Relaxed structures from a DFT study of interstitial H in amorphous InGaZnO4

They can include metastable forms and reference structures, such as a clean host or a free molecule. Learned potentials proposed many of the starting structures, and made any amorphous part.

A periodic cell (Ga24HIn24O96Zn24, charge +1), relaxed in r2SCAN:
169
Lattice="12.9342 0 0 0 12.9342 0 0 0 12.9342" pbc="T T T"
O 1.044 1.445 0.077
O 11.535 8.579 0.124
O 0.39 11.306 0.129
O 12.009 3.248 0.207
O 1.932 4.484 0.234
In 7.721 8.775 0.298
In 10.176 11.816 0.301
O 5.3 11.354 0.467
In 10.182 4.116 0.65
O 0.937 7.063 0.847
Zn 3.767 3.838 0.873
O 8.215 5.288 0.851
O 10.913 6.083 0.884
O 8.776 2.566 0.971
Zn 7.074 3.646 1.117
O 2.648 9.585 1.117
Zn 7.047 11.477 1.313
O 10.961 0.333 1.508
O 4.572 7.537 1.541
Zn 12.144 1.886 1.577
Ga 1.544 11 1.572
Zn 2.113 1.362 1.673
In 4.625 9.84 1.748
Ga 10.801 8.86 1.81
O 2.7 12.445 1.776
O 9.072 8.161 1.854
Zn 12.489 6.353 1.973
In 2.487 7.633 1.983
O 6.675 9.556 2.02
Ga 8.722 6.4 2.219
O 5.612 3.992 2.335
O 10.46 10.622 2.253
O 7.893 12.786 2.284
O 3.035 2.844 2.554
In 9.358 1.314 2.708
O 10.695 3.005 2.675
O 0.411 0.988 2.856
In 5.181 5.961 2.925
Zn 11.949 12.225 2.947
O 0.444 10.85 3.037
O 5.226 0.585 3.12
O 3.002 5.87 3.149
O 11.839 7.973 3.082
O 0.006 4.95 3.2
Zn 4.908 2.487 3.324
O 7.15 6.661 3.286
Ga 3.704 12.509 3.314
O 4.15 10.759 3.615
In 1.835 4.144 3.656
O 9.692 5.919 3.734
Zn 7.214 8.732 3.723
O 2.466 8.565 3.83
Ga 6.869 0 3.904
In 11.186 4.349 4.105
O 10.411 12.866 4.165
O 7.841 1.544 4.282
In 0.43 9.199 4.353
In 9.594 10.867 4.384
O 7.436 11.164 4.445
Ga 0.961 1.019 4.596
O 2.786 0.492 4.671
Zn 7.804 5.745 4.939
In 10.627 7.572 4.86
O 8.861 8.786 4.918
Zn 2.475 6.722 4.982
O 5.672 8.922 5.013
Ga 3.567 9.584 5.027
O 0.888 2.811 5.083
O 5.124 6.014 5.068
O 11.464 9.687 5.187
O 5.163 2.811 5.31
O 0.578 7.228 5.254
O 12.854 0.021 5.714
O 2.736 4.723 5.695
O 5.955 12.796 5.748
O 11.188 2.717 5.766
H 12.166 2.815 5.794
Ga 6.181 10.801 5.823
O 8.281 4.147 5.852
Ga 4.579 4.493 5.922
O 11.026 5.382 5.946
O 1.74 9.98 5.994
In 7.265 2.283 6.112
In 10.797 0.517 6.217
In 4.203 0.898 6.215
Ga 5.37 7.545 6.265
O 3.428 7.924 6.273
O 4.384 10.633 6.365
O 7.211 6.82 6.454
O 9.94 11.446 6.47
Zn 0.952 11.679 6.707
Ga 9.87 3.861 6.791
Zn 8.217 8.465 6.821
In 12.665 6.429 6.923
In 1.571 3.421 6.975
O 9.154 1.987 7.102
O 10.934 7.897 7.056
Ga 11.186 9.921 7.054
O 7.171 10.097 7.284
Ga 2.074 8.702 7.387
O 2.691 12.553 7.424
O 3.356 2.39 7.558
O 5.378 4.64 7.606
O 5.998 1.723 7.867
O 12.624 10.764 7.883
Zn 8.622 11.264 7.898
O 0.651 1.862 8.04
O 0.472 4.824 7.951
Ga 3.665 11.112 7.992
O 0.828 7.683 8.193
O 5.465 7.739 8.188
Ga 4.882 3.083 8.439
O 9.882 4.786 8.426
O 10.974 0.505 8.489
In 6.857 6.152 8.481
Zn 10.174 6.697 8.492
Zn 2.176 0.958 8.722
O 8.485 7.65 8.683
O 10.156 10.202 8.73
O 2.855 9.654 8.77
Zn 9.146 1.295 8.94
Zn 6.114 0.158 8.984
O 5.148 11.455 8.965
O 8.018 12.65 9.082
In 5.991 9.482 9.178
Ga 12.298 1.601 9.301
In 11.61 11.605 9.525
Zn 0.315 4.509 9.826
O 11.749 3.2 9.98
Zn 0.09 7.656 9.96
Ga 10.053 3.958 10.106
O 4.532 3.281 10.184
O 11.081 7.439 10.222
In 9.439 8.892 10.2
O 12.923 0.123 10.293
O 8.893 2.589 10.291
O 7.062 5.263 10.289
O 7.661 9.966 10.301
O 2.915 0.778 10.427
O 1.478 3.219 10.767
O 0.709 9.198 10.948
O 0.401 6.024 11.03
In 2.783 9.246 10.954
O 4.873 9.577 11.011
Ga 3.134 2.475 11.07
In 7.871 11.85 11.084
O 5.91 12.77 11.158
Zn 5.853 4.186 11.314
O 11.026 10.773 11.421
O 9.946 5.102 11.546
O 2.893 11.268 11.593
Ga 4.727 11.35 11.634
In 1.465 12.762 11.746
Zn 7.951 6.064 11.816
O 9.246 0.187 11.866
O 3.114 7.281 11.884
O 9.093 7.74 11.934
Zn 8.475 1.934 12.067
Ga 10.781 6.865 12.095
Ga 12.504 9.876 12.191
Zn 5.415 1.287 12.317
O 6.657 2.713 12.346
Ga 1.655 6.135 12.348
O 6.482 7.423 12.305
Ga 0.742 3.214 12.472
Ga 4.793 6.898 12.654
O 3.787 2.134 12.773
O 4.849 5.08 12.753
O 8.34 10.746 12.909

A periodic cell (Ga24HIn24O96Zn24, charge +1), relaxed in HSE06:
169
Lattice="12.9342 0 0 0 12.9342 0 0 0 12.9342" pbc="T T T"
O 1.063 1.443 0.066
O 11.528 8.595 0.125
O 0.419 11.296 0.134
O 12.011 3.239 0.218
O 1.921 4.494 0.225
In 7.73 8.771 0.316
In 10.163 11.816 0.288
O 5.304 11.326 0.493
In 10.191 4.124 0.638
Zn 3.748 3.84 0.855
O 8.231 5.296 0.859
O 10.936 6.076 0.857
O 0.962 7.061 0.857
O 8.792 2.583 0.967
Zn 7.08 3.66 1.105
O 2.672 9.585 1.156
Zn 7.064 11.462 1.331
O 10.932 0.321 1.51
Zn 12.11 1.881 1.592
O 4.574 7.524 1.561
Ga 1.554 10.992 1.583
Zn 2.087 1.352 1.688
O 9.079 8.14 1.843
Ga 10.797 8.864 1.812
In 4.638 9.832 1.778
O 2.693 12.444 1.803
Zn 12.496 6.357 1.967
In 2.497 7.635 1.993
O 6.682 9.543 2.033
Ga 8.714 6.394 2.239
O 5.611 4.002 2.332
O 10.436 10.617 2.257
O 7.855 12.818 2.288
O 3.015 2.851 2.553
In 9.341 1.311 2.708
O 10.675 3.001 2.696
O 0.391 0.984 2.86
In 5.175 5.953 2.936
Zn 11.928 12.207 2.94
O 0.432 10.83 3.029
O 11.828 7.974 3.083
O 5.213 0.593 3.152
O 0.001 4.941 3.197
O 2.997 5.869 3.152
Zn 4.892 2.5 3.32
O 7.146 6.64 3.3
Ga 3.704 12.505 3.326
O 4.144 10.755 3.628
In 1.829 4.149 3.656
O 9.699 5.929 3.747
Zn 7.214 8.711 3.733
O 2.454 8.565 3.834
Ga 6.86 0.012 3.922
In 11.186 4.352 4.1
O 10.394 12.853 4.174
O 7.84 1.544 4.303
In 0.422 9.195 4.353
In 9.585 10.869 4.405
O 7.44 11.186 4.462
Ga 0.95 1.021 4.593
O 2.774 0.495 4.669
In 10.633 7.585 4.858
O 8.869 8.785 4.918
Zn 7.816 5.743 4.96
Zn 2.474 6.723 4.982
O 5.686 8.924 5.02
Ga 3.537 9.588 5.033
O 0.889 2.809 5.08
O 5.098 6.025 5.069
O 0.572 7.229 5.245
O 11.466 9.682 5.193
O 5.168 2.826 5.31
O 12.847 0.03 5.716
O 2.731 4.709 5.684
O 11.197 2.707 5.762
H 12.171 2.805 5.774
Ga 6.171 10.794 5.819
O 5.921 12.783 5.756
O 8.3 4.146 5.872
Ga 4.569 4.5 5.922
O 11.049 5.363 5.941
O 1.728 9.977 5.992
In 7.284 2.302 6.117
In 10.796 0.512 6.214
In 4.196 0.913 6.184
Ga 5.356 7.555 6.263
O 3.417 7.929 6.275
O 4.379 10.604 6.365
O 7.184 6.811 6.463
O 9.952 11.438 6.482
Zn 0.941 11.681 6.708
Ga 9.897 3.849 6.791
Zn 8.19 8.46 6.811
In 12.678 6.421 6.907
In 1.575 3.411 6.963
O 10.939 7.882 7.042
O 9.172 1.976 7.091
Ga 11.19 9.913 7.059
O 7.173 10.103 7.277
Ga 2.066 8.706 7.389
O 2.691 12.55 7.408
O 3.37 2.382 7.534
O 5.352 4.655 7.609
O 6.037 1.752 7.859
O 0.516 4.837 7.93
O 12.616 10.765 7.888
Zn 8.631 11.25 7.913
Ga 3.66 11.114 7.976
O 0.67 1.876 8.053
O 0.808 7.694 8.176
O 5.465 7.771 8.184
Ga 4.888 3.082 8.421
O 9.933 4.764 8.424
O 10.991 0.503 8.493
In 6.819 6.174 8.488
Zn 10.174 6.681 8.478
Zn 2.191 0.948 8.711
O 8.483 7.626 8.667
O 10.17 10.187 8.746
O 2.844 9.667 8.765
Zn 6.137 0.153 8.937
Zn 9.159 1.292 8.934
O 5.153 11.469 8.919
O 8.028 12.648 9.09
In 5.98 9.513 9.167
Ga 12.314 1.596 9.303
In 11.614 11.606 9.525
Zn 0.359 4.505 9.807
O 11.781 3.198 9.984
Zn 0.089 7.663 9.958
Ga 10.091 3.954 10.109
O 4.53 3.252 10.164
O 11.073 7.438 10.226
In 9.411 8.86 10.168
O -0.001 0.113 10.285
O 8.938 2.585 10.291
O 7.027 5.295 10.287
O 7.667 9.976 10.261
O 2.899 0.771 10.428
O 1.489 3.22 10.779
In 2.784 9.26 10.944
O 0.449 6.031 10.999
O 0.717 9.194 10.961
O 4.865 9.601 10.984
Ga 3.133 2.462 11.065
In 7.851 11.839 11.083
O 5.903 12.745 11.174
Zn 5.825 4.188 11.299
O 11.061 10.822 11.44
O 9.944 5.101 11.541
O 2.891 11.267 11.609
Ga 4.72 11.343 11.674
In 1.461 12.758 11.745
Zn 7.94 6.074 11.815
O 9.198 0.17 11.887
O 3.124 7.304 11.892
O 9.082 7.752 11.922
Zn 8.485 1.944 12.063
Ga 10.762 6.876 12.091
Ga 12.511 9.884 12.196
Zn 5.437 1.302 12.297
O 6.669 2.731 12.333
Ga 1.665 6.149 12.342
O 6.479 7.44 12.335
Ga 0.743 3.21 12.476
O 4.839 5.091 12.744
Ga 4.793 6.904 12.667
O 3.806 2.144 12.754
O 8.333 10.732 12.904

A periodic cell (Ga24HIn24O96Zn24, net moment 1 μB), relaxed in r2SCAN:
169
Lattice="12.9342 0 0 0 12.9342 0 0 0 12.9342" pbc="T T T"
O 1.065 1.448 0.057
O 0.419 11.34 0.133
O 11.992 3.22 0.165
O 1.939 4.468 0.211
O 11.56 8.603 0.168
In 7.75 8.74 0.334
In 10.159 11.827 0.313
O 5.325 11.302 0.424
In 10.208 4.13 0.688
Zn 3.787 3.838 0.857
O 8.243 5.288 0.861
O 10.958 6.08 0.894
O 0.949 7.034 0.864
O 8.801 2.579 0.977
Zn 7.096 3.655 1.12
O 2.664 9.595 1.101
Zn 7.059 11.46 1.297
O 10.966 0.35 1.491
O 4.588 7.548 1.516
Zn 2.146 1.361 1.638
Zn 12.157 1.899 1.583
Ga 1.578 11.016 1.56
In 4.649 9.814 1.726
O 2.748 12.451 1.739
O 9.127 8.119 1.88
Ga 10.841 8.863 1.859
Zn 12.508 6.332 2.018
In 2.498 7.654 1.971
O 6.704 9.552 2.023
O 7.948 12.776 2.22
O 5.631 3.998 2.33
Ga 8.747 6.361 2.267
O 10.49 10.632 2.267
O 3.067 2.844 2.511
In 9.393 1.352 2.709
O 10.769 3.034 2.701
O 0.435 0.947 2.802
In 5.213 5.969 2.916
Zn 11.964 12.233 2.918
O 0.472 10.869 3.017
O 5.25 0.585 3.05
O 3.052 5.896 3.122
O 11.914 7.978 3.123
Zn 4.921 2.486 3.312
O 0.053 4.998 3.286
O 7.157 6.658 3.289
Ga 3.735 12.508 3.287
In 1.895 4.163 3.621
O 4.206 10.763 3.575
Zn 7.27 8.705 3.703
Ga 6.901 0.028 3.82
O 9.645 5.812 3.795
O 2.514 8.596 3.808
O 7.826 1.605 4.177
O 10.435 12.912 4.155
In 11.316 4.241 4.3
In 0.495 9.259 4.375
In 9.633 10.905 4.38
O 7.467 11.245 4.444
Ga 0.967 1.009 4.545
O 2.793 0.451 4.647
O 8.912 8.86 4.793
Zn 7.873 5.671 4.948
In 10.634 7.597 4.857
O 0.931 2.801 4.951
Zn 2.656 6.736 4.988
O 5.759 8.957 5.016
Ga 3.632 9.628 5.017
O 5.134 6.038 5.085
O 11.54 9.724 5.204
O 5.088 2.792 5.289
O 2.751 4.728 5.636
O 0.929 7.499 5.624
O 6.028 0.021 5.731
O 12.854 0.058 5.695
O 11.296 5.79 5.772
Ga 6.275 10.777 5.808
O 10.982 2.899 5.919
Ga 4.584 4.491 5.917
O 8.008 4.05 5.967
O 1.819 10.103 5.958
In 7.087 2.079 6.068
In 10.821 0.66 6.188
In 4.158 0.846 6.238
O 3.553 8.03 6.249
Ga 5.483 7.562 6.261
O 4.463 10.784 6.285
O 7.34 6.843 6.424
O 9.954 11.508 6.466
Zn 0.934 11.724 6.722
Zn 8.422 8.45 6.843
In 1.497 3.352 6.859
Ga 9.544 3.563 6.872
In 12.801 6.413 7.01
O 8.925 1.762 7.127
O 10.523 8.156 7.053
Ga 11.138 10.018 7.058
Ga 1.983 8.654 7.223
O 7.25 10.054 7.269
O 3.292 2.385 7.525
O 2.7 12.539 7.453
O 5.349 4.624 7.61
O 5.858 1.666 7.923
O 12.592 10.832 7.896
Ga 3.664 11.049 7.939
Zn 8.622 11.318 7.881
O 0.625 1.837 8.014
O 0.871 4.901 7.984
O 5.564 7.666 8.174
O 0.718 7.832 8.258
Ga 4.794 3.083 8.435
O 9.551 4.729 8.371
In 6.964 6.04 8.422
O 10.945 0.568 8.494
H 11.644 5.936 8.546
Zn 10.21 6.675 8.457
Zn 2.163 0.979 8.715
O 2.841 9.58 8.66
O 8.533 7.529 8.799
O 10.117 10.315 8.816
Zn 6.033 0.123 9.035
Zn 9.1 1.226 9.008
O 5.136 11.372 8.953
O 7.945 12.612 9.119
In 6.009 9.417 9.163
Ga 12.271 1.663 9.28
In 11.591 11.668 9.555
O 11.718 3.321 9.82
Zn 0.364 4.542 9.787
Zn 0.074 7.686 10.032
Ga 10 3.998 10.079
O 4.482 3.314 10.187
In 9.432 8.897 10.21
O 12.885 0.2 10.316
O 8.92 2.57 10.319
O 7.06 5.228 10.294
O 11.087 7.521 10.318
O 7.624 9.905 10.346
O 2.915 0.783 10.414
O 1.434 3.189 10.748
In 2.774 9.224 10.843
O 0.406 6.025 11.038
O 0.715 9.227 10.984
O 4.851 9.521 10.983
Ga 3.107 2.478 11.071
In 7.842 11.802 11.098
O 5.877 12.742 11.15
Zn 5.845 4.17 11.308
O 9.944 5.12 11.539
O 11.055 10.825 11.472
O 2.882 11.249 11.523
Ga 4.71 11.298 11.604
In 1.464 12.761 11.721
Zn 7.962 6.068 11.789
O 9.2 0.172 11.864
O 3.112 7.275 11.863
O 9.099 7.743 11.968
Zn 8.478 1.929 12.09
Ga 10.784 6.888 12.137
Ga 12.513 9.907 12.226
Zn 5.41 1.27 12.304
Ga 1.664 6.133 12.349
O 6.496 7.413 12.311
O 6.655 2.697 12.357
Ga 0.734 3.211 12.461
Ga 4.796 6.905 12.627
O 4.854 5.085 12.746
O 3.791 2.13 12.76
O 8.362 10.713 12.911

A periodic cell (Ga24HIn24O96Zn24, net moment 1 μB), relaxed in HSE06:
169
Lattice="12.9342 0 0 0 12.9342 0 0 0 12.9342" pbc="T T T"
O 1.084 1.467 0.042
O 11.548 8.603 0.122
O 0.442 11.314 0.123
O 12.001 3.236 0.183
O 1.934 4.5 0.218
In 7.767 8.75 0.317
In 10.178 11.824 0.273
O 5.339 11.331 0.499
In 10.227 4.147 0.76
O 11.002 6.078 0.834
Zn 3.776 3.864 0.857
O 8.246 5.304 0.858
O 0.981 7.074 0.86
O 8.815 2.599 0.97
Zn 7.098 3.671 1.107
O 2.704 9.614 1.119
Zn 7.105 11.443 1.346
O 10.943 0.336 1.48
O 4.596 7.547 1.541
Zn 12.133 1.889 1.573
Ga 1.589 11.015 1.562
Zn 2.119 1.38 1.659
Ga 10.813 8.855 1.816
In 4.672 9.83 1.777
O 2.727 12.469 1.767
O 9.103 8.098 1.853
Zn 12.523 6.357 1.994
In 2.515 7.678 1.982
O 6.724 9.54 2.038
O 10.451 10.615 2.244
O 7.889 12.844 2.245
O 5.625 4.023 2.324
Ga 8.668 6.367 2.286
O 3.034 2.879 2.531
In 9.377 1.345 2.709
O 10.738 3.021 2.703
O 0.411 0.959 2.811
In 5.177 5.967 2.944
Zn 11.943 12.215 2.9
O 0.459 10.851 3.002
O 5.237 0.636 3.095
O 3.017 5.902 3.126
O 11.851 7.973 3.083
O 0.02 4.946 3.205
Zn 4.888 2.535 3.325
O 7.112 6.655 3.336
Ga 3.737 12.54 3.292
In 1.86 4.192 3.636
O 4.218 10.806 3.601
Zn 7.244 8.692 3.738
O 9.59 5.791 3.777
O 2.537 8.649 3.799
Ga 6.889 0.077 3.858
O 10.418 12.876 4.143
O 7.832 1.641 4.236
In 11.328 4.226 4.268
In 0.467 9.255 4.351
In 9.632 10.881 4.407
Ga 0.956 1.036 4.546
O 7.471 11.282 4.48
O 2.779 0.481 4.642
In 10.648 7.548 4.831
O 8.903 8.794 4.912
O 0.94 2.82 4.97
Zn 7.907 5.67 4.994
Zn 2.598 6.787 4.969
O 5.741 8.988 5.035
Ga 3.591 9.671 5.022
O 4.983 6.076 5.089
O 11.492 9.705 5.177
O 5.053 2.869 5.315
O 0.768 7.392 5.307
O 12.869 0.062 5.7
O 2.624 4.793 5.736
O 5.98 0.061 5.751
O 11.021 2.797 5.828
O 11.217 5.714 5.757
Ga 6.234 10.832 5.812
Ga 4.465 4.54 5.956
O 1.782 10.066 5.991
In 7.073 2.108 6.112
O 8.04 4.095 6.136
In 10.838 0.59 6.163
In 4.12 0.95 6.207
Ga 5.389 7.591 6.245
O 3.493 8.059 6.263
O 4.43 10.781 6.308
O 7.19 6.81 6.422
O 9.994 11.485 6.478
Zn 0.952 11.735 6.722
Ga 9.618 3.461 6.769
Zn 8.21 8.454 6.8
In 1.357 3.431 6.893
In 12.766 6.562 6.88
Ga 11.208 9.955 7.05
O 8.951 1.733 7.12
O 11.026 7.99 7.12
O 7.209 10.116 7.273
Ga 2.103 8.758 7.358
O 2.703 12.61 7.432
O 3.242 2.483 7.518
O 5.241 4.708 7.64
O 5.853 1.741 7.928
O 0.163 4.788 7.921
O 12.638 10.791 7.896
Zn 8.651 11.298 7.887
Ga 3.69 11.165 7.959
O 0.628 1.88 8.061
H 11.277 4.51 8.135
O 0.98 7.646 8.226
O 5.503 7.786 8.172
O 10.299 4.609 8.305
Ga 4.758 3.132 8.435
In 6.793 6.142 8.444
Zn 10.264 6.73 8.439
O 10.978 0.53 8.52
O 8.532 7.543 8.633
Zn 2.202 1.045 8.714
O 2.878 9.716 8.743
O 10.158 10.226 8.758
O 5.168 11.465 8.937
Zn 9.147 1.205 9.01
Zn 6.079 0.198 9.051
O 7.972 12.613 9.122
In 5.982 9.52 9.175
Ga 12.313 1.583 9.332
In 11.617 11.612 9.532
Zn 0.428 4.53 9.815
Zn 0.121 7.677 9.953
O 11.841 3.184 10.071
In 9.42 8.84 10.134
O 4.5 3.316 10.194
Ga 10.172 3.89 10.244
O 7.073 5.276 10.25
O 11.108 7.424 10.212
O 0.006 0.11 10.3
O 8.941 2.602 10.273
O 7.664 9.92 10.291
O 2.919 0.8 10.423
O 1.516 3.237 10.775
In 2.797 9.273 10.925
O 0.489 6.045 10.996
O 0.73 9.214 10.952
O 4.875 9.596 11.003
Ga 3.151 2.474 11.105
In 7.848 11.798 11.096
O 5.907 12.753 11.195
Zn 5.858 4.197 11.288
O 11.079 10.834 11.448
O 9.948 5.124 11.539
O 2.908 11.281 11.595
Ga 4.732 11.339 11.691
In 1.482 12.769 11.736
Zn 7.971 6.069 11.794
O 9.2 0.171 11.85
O 3.145 7.314 11.88
O 9.117 7.752 11.907
Zn 8.494 1.938 12.081
Ga 10.799 6.893 12.096
Ga 12.528 9.9 12.198
O 6.685 2.73 12.332
O 6.512 7.429 12.32
Zn 5.458 1.292 12.357
Ga 1.693 6.164 12.351
Ga 0.741 3.233 12.465
O 4.86 5.101 12.728
Ga 4.816 6.917 12.656
O 3.825 2.141 12.787
O 8.359 10.721 12.906

A periodic cell (Ga24HIn24O96Zn24, charge -1), relaxed in r2SCAN:
169
Lattice="12.9342 0 0 0 12.9342 0 0 0 12.9342" pbc="T T T"
O 1.065 1.442 0.05
O 0.427 11.341 0.129
O 12.001 3.235 0.186
O 1.946 4.452 0.204
O 11.567 8.653 0.249
In 7.741 8.74 0.334
In 10.161 11.841 0.315
O 5.319 11.299 0.424
In 10.198 4.144 0.63
Zn 3.785 3.824 0.855
O 8.241 5.288 0.858
O 10.932 6.097 0.921
O 0.945 7.009 0.872
O 8.808 2.587 0.969
Zn 7.098 3.656 1.119
O 2.66 9.59 1.105
Zn 7.057 11.461 1.287
O 10.967 0.365 1.493
O 4.582 7.548 1.526
Zn 2.136 1.353 1.633
Zn 12.142 1.93 1.62
Ga 1.57 11.011 1.558
In 4.645 9.808 1.724
O 2.743 12.444 1.742
O 9.126 8.136 1.89
Ga 10.833 8.901 1.917
Zn 12.493 6.338 2.036
In 2.49 7.649 1.974
O 6.698 9.556 2.021
O 7.945 12.78 2.208
O 5.633 3.988 2.334
Ga 8.773 6.365 2.253
O 10.476 10.668 2.295
O 3.061 2.835 2.509
In 9.388 1.366 2.706
O 10.762 3.047 2.716
O 0.433 0.951 2.802
In 5.215 5.963 2.911
Zn 11.958 12.235 2.923
O 5.24 0.574 3.036
O 0.47 10.866 3.017
O 3.052 5.894 3.124
O 11.911 7.983 3.151
Zn 4.917 2.476 3.308
O 0.048 5.002 3.302
O 7.162 6.654 3.262
Ga 3.729 12.495 3.287
In 1.891 4.162 3.617
O 4.202 10.751 3.576
Zn 7.284 8.689 3.685
Ga 6.894 0.027 3.804
O 9.65 5.824 3.794
O 2.505 8.588 3.813
O 7.806 1.609 4.151
O 10.429 12.932 4.156
In 11.291 4.268 4.316
In 0.494 9.26 4.394
In 9.63 10.921 4.385
O 7.459 11.255 4.44
Ga 0.965 1.003 4.546
O 2.788 0.435 4.648
O 8.916 8.879 4.758
Zn 7.867 5.662 4.921
In 10.64 7.611 4.883
O 0.945 2.792 4.95
Zn 2.623 6.73 4.999
O 5.773 8.941 5.012
Ga 3.631 9.615 5.019
O 5.169 6.022 5.079
O 11.552 9.788 5.188
O 5.07 2.779 5.282
O 2.767 4.724 5.616
O 6.019 0.035 5.721
O 12.852 0.051 5.692
O 0.911 7.498 5.653
O 11.292 5.804 5.802
Ga 6.282 10.748 5.795
O 10.963 2.9 5.923
O 7.986 4.02 5.902
Ga 4.596 4.486 5.909
O 1.836 10.099 5.966
In 7.066 2.059 6.051
In 10.814 0.666 6.188
In 4.151 0.839 6.239
O 3.567 8.016 6.241
Ga 5.504 7.543 6.26
O 4.474 10.779 6.275
O 7.37 6.834 6.408
O 9.939 11.528 6.468
Zn 0.935 11.719 6.723
Zn 8.43 8.453 6.84
In 1.516 3.344 6.854
Ga 9.498 3.539 6.857
O 10.477 8.221 7.007
Ga 11.13 10.044 7.044
O 8.901 1.731 7.106
In 12.815 6.378 7.082
Ga 1.999 8.642 7.231
O 7.255 10.046 7.264
O 3.298 2.37 7.528
O 2.707 12.529 7.455
O 5.367 4.608 7.6
O 5.862 1.662 7.934
O 12.587 10.844 7.896
Ga 3.685 11.046 7.935
Zn 8.619 11.313 7.89
O 0.622 1.825 7.997
O 0.975 4.892 7.994
O 5.601 7.636 8.167
O 9.411 4.686 8.333
Zn 10.224 6.618 8.313
O 0.773 7.828 8.284
Ga 4.796 3.079 8.437
In 7.033 5.996 8.409
O 10.938 0.576 8.49
H 11.683 6.037 8.64
Zn 2.15 0.968 8.716
O 2.88 9.574 8.657
O 8.565 7.491 8.796
O 10.116 10.326 8.824
O 5.16 11.36 8.946
Zn 6.039 0.119 9.04
Zn 9.092 1.239 9.001
O 7.95 12.613 9.124
In 6.017 9.39 9.165
Ga 12.264 1.678 9.266
In 11.584 11.676 9.559
O 11.698 3.343 9.771
Zn 0.361 4.543 9.765
Ga 9.973 4.031 10.037
Zn 0.078 7.67 10.028
O 4.468 3.318 10.187
In 9.447 8.845 10.181
O 12.89 0.212 10.301
O 8.94 2.569 10.324
O 7.038 5.231 10.306
O 7.642 9.884 10.333
O 2.919 0.774 10.407
O 11.167 7.694 10.516
O 1.416 3.163 10.739
In 2.778 9.22 10.838
O 0.444 6.006 11.024
O 0.736 9.222 11.006
O 4.858 9.517 10.981
Ga 3.096 2.47 11.066
In 7.857 11.779 11.09
O 5.886 12.732 11.15
Zn 5.832 4.169 11.316
O 9.944 5.131 11.523
O 11.077 10.872 11.493
O 2.89 11.249 11.518
Ga 4.716 11.293 11.6
In 1.459 12.753 11.715
Zn 7.969 6.067 11.779
O 9.186 0.168 11.869
O 3.114 7.274 11.877
O 9.067 7.738 11.989
Zn 8.474 1.931 12.082
Ga 10.786 6.977 12.201
Ga 12.508 9.901 12.219
Zn 5.41 1.261 12.3
Ga 1.669 6.122 12.349
O 6.483 7.414 12.316
O 6.646 2.693 12.362
Ga 0.731 3.203 12.455
Ga 4.792 6.9 12.635
O 3.788 2.119 12.752
O 4.851 5.08 12.764
O 8.364 10.711 12.914
